Relaxed structures: amorphous SiO2/HfO2 with an oxide layer of 75% V and 25% Ag

Each slab has the added oxide between SiO2 below and HfO2 above. Learned potentials melted, quenched and relaxed it. DFT then relaxed only its middle, for up to 12 steps.

A slab (Ag2Hf24O112Si24V6), relaxed in r2SCAN:
168
Lattice="10.5 0 0 0 10.5 0 0 0 30" pbc="T T F"
O 0.84 8.941 5.436
O 9.098 7.178 5.678
O 3.725 9.862 5.699
O 5.346 7.885 5.755
O 8.989 4.465 5.941
O 6.382 10.398 5.89
O 1.665 0.791 6.003
O 8.192 1.866 6.096
O 4.191 5.452 6.131
Si 2.143 9.735 6.14
O 2.261 3.598 6.167
O 6.791 5.821 6.156
Si 9.937 8.491 6.215
Si 5.168 9.394 6.323
O 8.937 9.77 6.305
Si 8.383 5.905 6.425
Si 7.77 0.373 6.604
Si 5.375 6.476 6.554
Si 1.586 2.216 6.765
Si 9.028 3.075 6.792
O 0.037 2.566 6.971
Si 2.922 4.879 6.959
O 1.899 6.135 7.198
O 2.336 8.826 7.501
O 10.449 7.977 7.669
Si 1.474 7.513 7.978
O 5.347 9.317 7.951
O 8.534 5.994 8.05
O 7.542 0.557 8.199
O 2.355 1.893 8.151
O 5.153 6.781 8.151
O 8.458 3.424 8.29
O 3.437 4.273 8.39
Si 5.214 8.133 9.066
Si 2.932 2.97 9.205
Si 8.52 4.809 9.161
O 1.646 7.401 9.586
Si 8.039 0.365 9.746
O 9.666 0.344 9.764
O 9.918 4.89 10.034
O 6.402 7.626 9.967
O 4.046 8.744 9.969
O 4.079 2.242 10.084
O 1.767 3.446 10.194
O 7.402 5.084 10.306
O 7.668 9.552 10.671
O 7.53 1.462 10.844
Si 1.376 7.785 11.145
Si 10.398 0.114 11.206
Si 6.792 8.371 11.325
O 0.384 9.076 11.292
O 1.064 1.207 11.356
Si 3.984 9.146 11.535
Si 1.493 2.745 11.628
Si 10.333 5.105 11.607
Si 4.092 1.825 11.66
O 3.838 0.229 11.793
O 0.751 6.438 11.792
Si 7.534 5.615 11.859
O 2.699 8.265 11.999
O 7.536 7.225 12.146
O 5.45 8.777 12.135
O 5.447 2.348 12.3
O 0.478 3.778 12.3
O 9.385 0.492 12.431
Si 7.942 1.244 12.444
O 2.888 2.603 12.426
O 8.98 5.262 12.46
O 6.357 4.874 12.665
O 7.869 2.746 13.029
Si 6.349 3.349 13.194
O 7.059 0.35 13.519
O 4.703 6.554 14.417
O 5.861 3.229 14.694
O 5.567 9.199 14.87
V 6.68 10.416 15.228
O 2.015 7.535 15.306
Ag 1.014 9.379 15.329
V 5.593 7.421 15.389
O 0.073 5.457 15.486
O 7.244 6.848 15.454
O 8.051 1.47 15.78
O 2.7 2.252 15.983
O 2.615 5.085 15.951
O 7.913 9.547 16.011
V 1.36 6.347 16.229
O 10.488 0.42 16.327
Hf 8.832 6.034 16.333
Hf 6.707 2.921 16.435
O 8.065 4.242 16.506
O 5.765 0.774 16.567
V 3.118 3.644 16.745
O 10.245 7.627 16.658
V 8.953 0.42 16.872
O 4.881 7.548 16.935
Ag 2.716 0.368 17.064
O 4.871 3.673 17.102
O 1.473 6.441 18.133
O 8.96 1.478 18.273
O 2.447 3.713 18.302
O 9.034 6.151 18.317
O 9.193 9.588 18.433
O 6.606 2.465 18.539
O 6.457 9.226 18.633
Hf 5.463 0.557 18.679
O 0.869 1.773 18.67
O 4.034 5.725 18.721
Hf 10.382 7.688 18.677
O 1.085 9.493 18.739
O 6.464 5.726 18.791
O 3.852 9.835 18.83
Hf 5.247 7.389 18.918
V 0.024 0.451 19.237
Hf 5.088 4.029 19.188
O 4.147 1.96 19.355
Hf 2.488 5.763 20.014
Hf 7.995 2.406 20.108
Hf 2.324 2.563 20.106
O 9.002 4.029 20.056
Hf 7.999 5.755 20.083
Hf 7.821 9.261 20.126
Hf 2.516 9.163 20.183
O 3.741 7.583 20.283
O 9.05 7.648 20.27
O 6.584 0.58 20.467
O 9.319 0.604 20.52
O 1.218 7.54 20.5
O 1.475 0.559 20.635
O 6.54 3.978 20.643
O 3.696 4.127 20.611
O 1.209 4.179 20.61
O 6.539 7.616 20.6
O 7.689 2.347 22.243
O 7.692 5.833 22.243
O 7.686 9.335 22.242
O 2.44 2.336 22.252
O 2.442 5.842 22.25
O 2.438 9.338 22.251
O 5.162 2.34 22.438
O 10.415 2.341 22.438
O 5.165 5.839 22.436
O 10.417 5.841 22.442
O 5.161 9.341 22.439
O 10.412 9.34 22.437
Hf 1.032 0.59 22.733
Hf 6.278 0.59 22.726
Hf 1.034 4.09 22.734
Hf 6.285 4.09 22.729
Hf 1.034 7.591 22.735
Hf 6.281 7.59 22.725
Hf 3.7 2.338 23.834
Hf 8.947 2.339 23.827
Hf 3.702 5.838 23.832
Hf 8.947 5.837 23.829
Hf 3.696 9.338 23.834
Hf 8.945 9.338 23.826
O 2.405 0.588 24.205
O 7.655 0.591 24.191
O 2.411 4.091 24.204
O 7.658 4.092 24.204
O 2.408 7.591 24.207
O 7.656 7.587 24.195
O 4.848 0.59 24.258
O 10.095 0.589 24.255
O 4.853 4.089 24.256
O 10.099 4.088 24.257
O 4.851 7.588 24.255
O 10.097 7.591 24.259

A slab (Ag2Hf24O112Si24V6), relaxed in r2SCAN:
168
Lattice="10.5 0 0 0 10.5 0 0 0 30" pbc="T T F"
O 9.739 0.756 5.413
O 1.187 9.284 5.543
O 9.006 8.667 5.741
O 8.738 3.546 5.84
O 8.251 6.157 5.825
Si 10.173 9.781 6
O 3.973 8.956 6.143
O 2.245 6.961 6.2
O 6.047 0.08 6.258
Si 9.345 2.083 6.324
O 5.645 2.652 6.35
O 3.972 4.904 6.349
O 6.487 8.022 6.412
Si 2.411 8.58 6.415
Si 8.047 7.609 6.538
Si 8.325 4.835 6.762
Si 5.438 9.182 6.818
O 3.032 2.526 6.868
O 0.265 2.458 6.99
Si 4.377 3.445 6.981
Si 6.451 1.424 7.062
Si 2.793 5.747 7.128
O 8.058 1.578 7.184
Si 1.647 2.975 7.622
O 1.712 4.614 7.6
O 6.914 4.845 7.609
O 10.213 9.863 7.621
O 9.506 5.06 7.875
O 2.159 9.079 7.951
O 8.411 7.379 8.147
O 3.34 6.514 8.441
O 4.755 3.789 8.542
O 0.404 7.352 8.544
O 5.422 9.258 8.461
O 5.941 1.275 8.595
Si 0.667 8.96 8.565
Si 9.608 6.411 8.773
Si 6.05 4.673 8.99
O 1.731 2.239 9.052
Si 5.086 0.087 9.384
O 3.469 0.311 9.627
O 5.629 6.085 9.635
O 7.05 3.731 9.813
Si 4.097 6.584 9.868
O 0.985 9.569 10.043
O 9.603 5.97 10.364
O 3.847 8.031 10.509
Si 2.205 0.006 10.63
Si 1.601 2.721 10.597
O 0.368 3.734 10.794
O 5.672 10.477 10.864
O 3.05 3.239 11.091
O 3.576 5.702 11.155
O 1.397 1.269 11.267
Si 7.063 3.402 11.385
Si 9.829 4.784 11.51
O 7.241 1.853 11.767
O 5.577 3.936 11.839
O 8.364 4.195 11.899
Si 3.977 4.303 11.88
O 2.901 9.891 11.995
Si 6.29 0.6 12.22
V 3.144 8.198 12.181
O 1.525 7.756 12.794
O 7.154 9.831 12.773
O 10.462 5.081 12.99
O 5.243 1.186 13.287
O 3.685 4.26 13.449
O 4.193 7.982 13.356
O 9.481 8.072 13.448
O 10.284 2.552 13.642
O 0.532 10.132 13.567
O 2.479 1.666 13.766
Si 0.491 8.528 13.805
V 7.855 8.656 13.878
V 0.898 1.275 14.115
Hf 4.284 2.607 14.331
Si 10.164 4.097 14.318
O 7.037 7.279 14.425
O 8.673 4.458 14.852
O 0.941 8.203 15.348
O 7.913 9.406 15.315
O 0.726 4.056 15.53
O 5.731 3.179 15.667
Ag 3.232 7.995 15.659
O 0.846 1.251 15.78
O 3.242 2.69 16.023
O 5.287 8.569 16.216
O 8.532 2.244 16.413
Hf 7.492 3.967 16.357
Hf 7.16 7.68 16.486
O 9.187 7.379 16.836
Hf 1.446 2.823 17.044
O 6.536 5.833 16.966
O 9.436 10.195 16.988
V 0.39 7.749 17.052
O 5.252 0.658 17.17
O 1.536 6.553 17.395
Hf 4.608 2.519 17.523
Si 5.215 9.591 17.49
V 9.148 1.136 17.582
O 8.799 4.697 17.904
O 3.967 4.487 18.175
O 0.765 8.944 18.171
O 6.687 9.057 18.164
O 6.443 3.365 18.281
O 0.128 1.83 18.382
O 2.876 2.047 18.401
O 3.958 9.222 18.407
O 0.958 4.2 18.462
O 7.858 0.985 18.726
Hf 5.702 5.316 18.935
Hf 2.413 5.503 19.137
V 8.926 5.712 19.24
O 10.116 6.921 19.279
O 7.429 6.439 19.469
O 4.327 6.601 19.518
Hf 7.245 9.971 19.979
Hf 0.271 3.092 20.143
Hf 7.237 2.678 20.214
O 2.003 7.192 20.177
Hf 3.746 8.417 20.211
Hf 0.472 8.574 20.217
O 6.1 1.165 20.435
Ag 3.606 1.843 20.441
O 9.121 2.134 20.558
O 5.927 4.298 20.632
O 9.305 4.601 20.563
O 9.143 9.495 20.59
O 1.987 4.309 20.701
O 5.563 9.211 20.705
O 2.12 9.675 20.686
O 7.386 3.05 22.348
O 0.373 3.052 22.343
O 3.898 3.053 22.345
O 0.388 8.303 22.341
O 3.908 8.304 22.338
O 7.397 8.301 22.343
O 0.388 0.33 22.534
O 3.893 0.332 22.532
O 7.391 0.332 22.541
O 0.39 5.578 22.541
O 3.896 5.579 22.541
O 7.391 5.581 22.547
Hf 2.14 4.472 22.825
Hf 5.643 4.466 22.834
Hf 9.137 4.465 22.831
Hf 2.142 9.721 22.818
Hf 5.644 9.717 22.822
Hf 9.139 9.716 22.824
Hf 0.385 1.803 23.926
Hf 3.89 1.802 23.926
Hf 7.388 1.803 23.933
Hf 0.394 7.055 23.927
Hf 3.898 7.057 23.926
Hf 7.396 7.057 23.933
O 2.139 0.662 24.344
O 5.635 0.657 24.349
O 2.132 3.102 24.293
O 5.637 3.1 24.311
O 9.131 3.1 24.309
O 2.144 5.915 24.35
O 2.149 8.355 24.29
O 5.648 8.353 24.301
O 9.144 8.352 24.304
O 9.14 0.657 24.351
O 5.643 5.911 24.358
O 9.147 5.91 24.355

A slab (Ag2Hf24O112Si24V6), relaxed in r2SCAN:
168
Lattice="10.5 0 0 0 10.5 0 0 0 30" pbc="T T F"
O 8.508 2.124 5.523
O 8 7.351 5.534
O 0.157 7.94 5.49
O 2.84 7.321 5.573
O 0.565 1.267 5.678
O 5.411 6.386 5.738
O 2.162 9.77 5.687
O 5.884 2.443 5.763
O 3.276 1.653 5.894
O 7.429 4.682 5.891
O 9.048 9.944 5.889
Si 1.643 8.293 6.07
Si 9.2 8.319 6.14
Si 9.534 1 6.156
Si 7.337 3.072 6.197
Si 6.974 6.236 6.209
Si 1.981 0.748 6.303
Si 3.934 6.487 6.432
Si 4.66 1.943 6.712
O 3.195 5.057 6.657
O 4.979 0.571 7.528
O 9.196 7.953 7.743
O 1.437 8.235 7.667
O 9.583 1.3 7.759
O 7.467 2.858 7.804
O 4.41 3.12 7.801
O 7.012 6.582 7.811
O 1.915 0.639 7.948
Si 3.121 4.091 7.945
O 4.149 7.168 7.874
O 1.792 3.168 8.077
O 7.395 0.229 8.374
Si 8.22 1.629 8.563
Si 5.835 0.018 8.781
Si 8.152 7.243 8.771
Si 1.863 1.843 9.04
O 5.363 9.024 9.158
O 3.12 4.943 9.299
Si 4.315 7.805 9.337
Si 1.417 8.281 9.254
O 8.67 6.022 9.714
O 0.896 6.858 9.848
O 7.711 8.38 9.836
O 2.93 8.506 9.794
O 3.19 1.897 9.999
O 8.478 2.144 10.047
O 0.476 9.395 9.977
O 5.762 0.982 10.072
O 0.668 1.805 10.12
O 4.649 6.604 10.427
Si 3.637 5.337 10.77
Si 8.621 5.774 11.32
O 4.186 3.942 11.441
Si 7.71 8.617 11.444
Si 3.564 2.414 11.514
Si 0.988 6.581 11.455
Si 8.376 2.703 11.556
O 8.016 4.297 11.636
Si 0.188 9.367 11.587
Si 6.043 0.793 11.652
Si 0.709 1.762 11.747
O 2.387 5.814 11.71
O 6.55 9.724 11.833
O 10.154 5.759 11.887
O 9.1 9.319 11.881
O 7.782 7.04 12.009
O 4.609 1.363 12.23
O 7.197 1.8 12.222
O 9.836 2.47 12.25
O 0.909 8.039 12.201
O 0.746 0.22 12.257
O 2.101 2.435 12.282
O 4.624 7.903 12.974
V 5.263 7.712 14.399
O 6.872 8.609 14.394
O 3.849 3.109 14.553
O 0.838 5.79 14.761
O 5.243 5.963 14.755
Ag 9.261 6.727 14.912
V 2.722 2.251 15.519
O 4.358 8.685 15.509
O 2.763 0.526 15.619
O 1.208 3.16 15.636
O 8.259 4.789 15.796
Hf 4.694 4.466 15.902
O 9.172 8.868 15.903
V 7.499 9.062 15.986
V 1.233 4.965 16.097
O 2.919 5.228 16.43
O 6.234 3.092 16.468
O 7.078 0.138 16.657
O 6.838 7.825 16.904
Ag 0.301 9.957 16.861
O 3.46 2.679 16.968
Hf 3.533 9.605 17.056
V 7.469 4.444 17.16
O 5.923 5.382 17.411
O 0.274 5.656 17.362
O 2.868 7.692 17.547
Hf 6.405 1.61 17.935
O 4.627 0.484 18.08
O 2.026 0.068 18.206
O 7.894 3.036 18.385
O 8.276 5.554 18.359
O 4.881 8.539 18.63
O 1.418 2.936 18.718
O 0.825 8.365 18.655
Hf 6.446 7.057 18.844
Hf 3.072 1.88 18.941
O 4.96 2.82 18.919
Hf 10.033 6.89 18.923
O 8.33 8.078 18.901
V 3.023 7.12 19.131
O 4.401 6.072 19.4
O 1.815 5.974 19.517
O 6.766 0.307 19.665
O 9.988 0.189 19.889
Hf 1.201 9.709 20.067
Hf 4.98 9.832 20.148
Hf 1.098 4.12 20.219
Hf 8.309 4.167 20.163
O 6.678 5.54 20.249
Hf 5.049 4.259 20.29
O 9.956 5.456 20.29
Hf 8.414 9.575 20.253
O 3.189 0.405 20.396
O 2.995 8.268 20.52
O 3.084 3.308 20.647
O 9.965 3.011 20.724
O 6.46 8.351 20.66
O 6.637 3.071 20.787
O 10.07 8.246 20.758
O 1.31 4.222 22.336
O 4.808 4.229 22.334
O 8.309 4.223 22.331
O 1.311 9.471 22.335
O 4.809 9.478 22.332
O 8.306 9.474 22.332
O 1.308 1.693 22.528
O 4.808 1.701 22.526
O 8.309 1.696 22.528
O 1.308 6.943 22.529
O 8.309 6.946 22.523
O 4.808 6.951 22.533
Hf 3.058 2.814 22.817
Hf 6.559 2.815 22.815
Hf 10.06 2.81 22.817
Hf 3.057 8.063 22.819
Hf 6.559 8.065 22.816
Hf 10.059 8.06 22.815
Hf 1.308 0.224 23.919
Hf 4.808 0.228 23.916
Hf 8.307 0.225 23.918
Hf 1.308 5.474 23.921
Hf 4.808 5.477 23.921
Hf 8.308 5.476 23.915
O 3.058 1.373 24.343
O 6.557 1.375 24.341
O 10.058 1.372 24.347
O 3.059 4.182 24.292
O 6.559 4.182 24.289
O 10.058 4.18 24.289
O 3.056 6.623 24.348
O 6.561 6.625 24.343
O 10.056 6.623 24.344
O 3.06 9.432 24.293
O 6.559 9.432 24.291
O 10.057 9.43 24.286

A slab (Ag2Hf24O112Si24V6), relaxed in r2SCAN:
168
Lattice="10.5 0 0 0 10.5 0 0 0 30" pbc="T T F"
O 2.934 7.616 5.263
O 2.021 5.082 5.416
O 2.283 10.496 5.631
O 10.009 3.853 5.782
O 4.697 5.555 5.821
Si 3.159 6.142 5.947
O 1.854 2.555 6.036
O 7.084 4.106 6.037
Si 2.674 8.983 6.145
Si 1.091 3.98 6.215
O 6.705 0.15 6.395
Si 2.622 1.268 6.615
O 4.266 1.364 6.603
Si 8.585 3.684 6.628
O 9.384 10.019 6.592
Si 6.032 5.204 6.711
O 4.204 9.258 6.722
Si 5.177 0.056 7.002
O 8.49 2.088 6.972
O 6.965 6.523 6.964
O 1.292 8.655 6.976
Si 8.154 0.487 7.123
O 9.471 7.399 7.195
Si 10.236 8.835 7.388
O 2.877 6.383 7.534
O 1.141 4.42 7.781
O 8.774 4.814 7.809
Si 8.352 6.4 7.827
O 2.164 1.002 8.175
O 5.543 4.683 8.185
Si 2.068 5.465 8.597
O 5.476 10.496 8.565
O 8.065 0.122 8.701
O 10.206 9.215 8.968
O 3.193 4.544 9.315
O 8.207 6.757 9.389
Si 4.783 4.622 9.578
Si 2.521 0.421 9.668
O 3.398 9.562 9.675
O 1.283 6.265 9.767
Si 5.015 9.639 9.841
Si 9.052 10.037 9.803
O 5.58 8.145 9.986
O 5.247 3.28 10.337
O 3.385 1.538 10.427
O 5.086 5.768 10.64
O 1.306 0.084 10.659
O 9.422 0.834 10.684
O 8.37 8.991 10.804
Si 8.454 7.381 10.863
O 5.579 10.414 11.125
O 0.831 2.579 11.243
Si 4.166 2.601 11.303
Si 5.613 7.136 11.267
Si 0.913 6.38 11.366
Si 0.303 1.072 11.456
O 9.914 6.999 11.454
O 7.162 6.95 11.762
O 3.145 3.664 11.97
O 0.803 4.953 12.105
O 2.093 7.112 12.202
Si 1.561 3.568 12.29
O 4.989 1.962 12.546
O 4.631 7.587 12.468
Si 5.518 0.399 12.646
O 0.214 0.795 13.03
O 7.057 0.486 13.181
Si 3.285 7.189 13.327
O 4.492 10.111 13.538
O 1.417 2.98 13.798
Ag 5.725 3.437 14.02
O 3.754 5.806 14.111
O 2.753 8.155 14.533
V 0.484 1.71 14.594
V 7.791 0.827 14.742
O 9.101 1.905 14.664
O 7.41 4.303 15.093
O 10.445 7.8 15.142
O 1.394 0.548 15.25
O 8.529 9.852 15.289
Hf 3.614 10.001 15.342
O 6.608 1.521 15.648
Si 4.306 5.629 15.661
O 3.925 1.375 15.75
O 5.79 6.337 15.878
O 4.541 4.073 16.032
O 1.028 5.503 16.134
V 9.236 8.433 16.093
O 0.35 2.825 16.196
O 5.182 9.228 16.215
V 7.499 5.325 16.345
O 7.993 7.158 16.286
Hf 1.632 7.543 16.53
O 3.329 6.424 16.652
V 0.274 4.313 17.006
O 2.586 9.244 16.978
Hf 4.954 2.339 17.053
O 9.143 5.035 17.109
Hf 6.118 7.936 17.268
O 10.203 8.686 17.424
O 6.784 4.851 17.822
O 7.553 9.213 17.751
O 6.589 2.045 18.151
O 4.096 0.713 18.366
O 3.602 3.125 18.584
O 1.008 4.239 18.558
O 1.795 7.486 18.617
O 4.681 7.625 18.727
Ag 3.44 5.429 18.888
Hf 3.191 9.132 18.981
O 9.317 0.256 19.188
O 9.144 3.54 19.189
O 9.622 6.903 19.184
Hf 8.114 1.835 19.296
Hf 8.275 5.385 19.348
O 7.106 7.129 19.277
O 1.972 0.243 19.445
Hf 8.621 8.739 19.363
V 3.293 1.725 19.499
O 4.869 9.654 20.156
Hf 0.85 7.104 20.401
Hf 0.395 3.799 20.533
Hf 5.644 7.748 20.623
O 10.382 8.892 20.557
Hf 0.294 0.345 20.674
O 1.853 2.216 20.73
O 1.95 5.358 20.763
O 7.147 1.427 20.903
O 4.367 1.846 20.908
O 7.161 4.685 20.926
O 2.624 8.401 20.861
O 7.324 9.185 20.922
O 9.778 2.071 21.124
O 9.707 5.367 21.064
Hf 5.624 0.258 21.73
O 4.653 6.03 21.709
Hf 5.613 3.971 22.048
O 7.013 7.124 22.183
O 1.472 0.004 22.392
O 4.999 8.695 22.393
O 1.107 3.859 22.517
O 1.326 7.119 22.532
O 9.483 10.479 22.515
Hf 2.683 1.867 22.654
Hf 8.289 1.724 22.806
O 3.732 3.686 22.806
Hf 2.626 5.48 22.831
Hf 8.322 5.547 22.771
O 9.369 7.337 22.77
Hf 2.914 8.904 22.84
O 6.361 2.49 22.981
O 8.978 3.643 23.011
O 3.91 0.328 23.078
O 6.982 0.14 23.175
Hf 7.985 8.847 23.177
O 6.413 5.06 23.551
Hf 5.54 6.924 23.63
O 3.544 7.07 23.892
Hf 0.29 0.077 24.105
Hf 0.114 3.692 24.211
Hf 0.229 7.23 24.23
O 1.502 1.909 24.317
O 9.498 1.727 24.499
O 1.495 5.335 24.54
O 1.583 8.955 24.471
O 9.519 5.518 24.552
O 6.815 8.05 24.582
O 9.556 8.987 24.655

A slab (Ag2Hf24O112Si24V6), relaxed in r2SCAN:
168
Lattice="10.5 0 0 0 10.5 0 0 0 30" pbc="T T F"
O 0.076 7.246 5.357
O 2.615 6.814 5.533
O 3.907 4.44 5.938
O 7.717 6.801 5.886
O 5.443 2.107 6.024
O 1.752 9.341 5.999
O 6.523 4.466 6.074
Si 1.427 7.761 6.109
O 3.986 0.092 6.183
O 5.176 6.732 6.175
Si 9.23 7.217 6.286
Si 3.738 6.014 6.365
O 6.92 10.473 6.369
Si 5.208 3.607 6.5
O 9.103 8.836 6.472
Si 6.545 5.991 6.642
Si 5.449 0.635 6.703
Si 2.524 10.424 6.931
Si 8.323 10.082 7.14
O 1.488 1.186 7.156
O 9.348 0.839 7.342
O 9.539 5.99 7.33
O 10.342 3.313 7.371
O 1.266 7.563 7.725
Si 0.108 1.765 7.851
O 3.376 6.123 7.95
O 5.057 3.62 8.117
Si 10.142 4.735 8.151
O 5.37 0.556 8.322
O 6.45 5.825 8.293
O 2.964 9.984 8.449
O 7.96 9.428 8.566
Si 2.001 6.512 8.721
O 1.083 5.178 8.761
Si 5.653 4.68 9.18
Si 4.172 0.146 9.328
O 10.477 1.855 9.448
O 9.48 4.285 9.559
O 3.562 1.571 9.832
O 1.793 7.462 10.047
Si 8.409 10.012 10.004
O 7.808 1.045 10.115
O 6.687 3.654 10.105
O 10.023 9.617 10.116
O 4.565 5.22 10.299
O 4.833 9.62 10.407
Si 10.271 3.149 10.514
Si 0.518 8.384 10.655
O 9.854 7.238 10.799
Si 7.471 2.442 10.943
O 1.383 3.049 10.95
Si 2.734 2.165 11.095
O 7.507 9.194 11.086
O 8.985 2.792 11.478
Si 5.945 9.205 11.521
O 3.777 3.175 11.832
O 0.042 4.782 11.847
Si 4.049 4.751 11.8
O 2.479 0.842 11.925
O 1.256 9.002 11.937
Si 9.661 6.191 11.986
O 5.735 7.654 12.04
O 8.062 5.98 12.174
O 6.562 2.082 12.268
O 2.673 5.487 12.331
O 5.283 5.086 12.835
O 5.747 10.139 12.791
Si 1.554 10.351 12.78
V 6.499 6.351 12.903
Si 1.191 5.338 12.988
O 0.165 0.607 13.072
O 0.215 6.668 13.173
Si 6.221 1.028 13.479
O 2.534 10.027 14.02
O 7.605 0.745 14.306
O 1.166 4.538 14.388
O 6.853 6.677 14.443
O 4.939 1.342 14.462
O 8.831 4.727 14.563
Hf 9.559 0.612 14.701
O 0.089 9.461 15.127
V 3.791 10.459 15.189
O 10.202 2.416 15.292
V 10.164 4.098 15.328
O 4.535 9.091 15.451
O 1.207 7.12 15.99
O 7.29 2.793 16.116
O 8.958 7.534 16.071
Ag 4.792 2.94 16.313
Hf 7.965 5.813 16.276
V 0.022 8.219 16.308
O 2.861 0.354 16.576
O 8.984 0.398 16.695
V 7.43 1.32 16.794
O 6.182 5.441 16.752
O 6.006 0.424 16.859
O 9.729 4.685 16.88
Ag 2.958 6.833 17.064
O 0.229 8.904 17.938
O 4.456 3.826 18.31
O 8.074 6.573 18.408
O 4.403 6.634 18.534
Hf 2.589 0.09 18.638
O 0.693 1.062 18.602
O 7.674 1.476 18.555
O 4.207 9.298 18.56
O 4.199 1.284 18.731
Hf 5.813 5.176 18.746
O 0.305 6.063 18.689
O 7.62 9.39 18.664
O 7.761 4.236 18.751
Hf 9.416 10.395 18.854
Hf 5.838 10.428 18.984
V 9.33 5.337 19.147
O 2.169 8.978 19.855
Hf 4.07 2.785 20.046
O 2.272 3.648 19.971
O 9.708 3.798 20.015
Hf 0.746 7.623 20.049
Hf 4.075 7.826 20.041
Hf 0.794 2.423 20.146
Hf 7.609 7.885 20.074
Hf 7.618 2.737 20.175
O 9.545 8.876 20.227
O 5.881 3.766 20.393
O 5.868 8.95 20.404
O 9.361 1.205 20.514
O 6.06 6.447 20.476
O 2.439 1.142 20.554
O 6.08 1.221 20.558
O 9.257 6.341 20.592
O 2.415 6.582 20.608
O 0.688 2.363 22.222
O 4.179 2.362 22.221
O 7.685 2.358 22.219
O 0.691 7.61 22.203
O 4.174 7.61 22.204
O 7.684 7.604 22.201
O 0.686 5.08 22.414
O 4.186 5.081 22.415
O 7.686 5.076 22.405
O 0.689 10.334 22.404
O 4.184 10.335 22.404
O 7.686 10.331 22.398
Hf 5.937 0.948 22.697
Hf 9.438 0.948 22.697
Hf 2.436 0.954 22.702
Hf 2.436 6.198 22.693
Hf 5.937 6.192 22.688
Hf 9.436 6.191 22.688
Hf 0.686 3.611 23.809
Hf 4.186 3.611 23.808
Hf 7.686 3.609 23.805
Hf 0.688 8.858 23.789
Hf 4.184 8.859 23.79
Hf 7.687 8.857 23.784
O 2.435 2.315 24.184
O 5.936 2.313 24.174
O 9.436 2.311 24.177
O 2.436 4.76 24.227
O 5.939 4.757 24.227
O 9.433 4.756 24.226
O 2.435 7.565 24.168
O 5.934 7.563 24.155
O 9.437 7.561 24.156
O 2.436 10.008 24.221
O 5.938 10.004 24.216
O 9.435 10.001 24.214
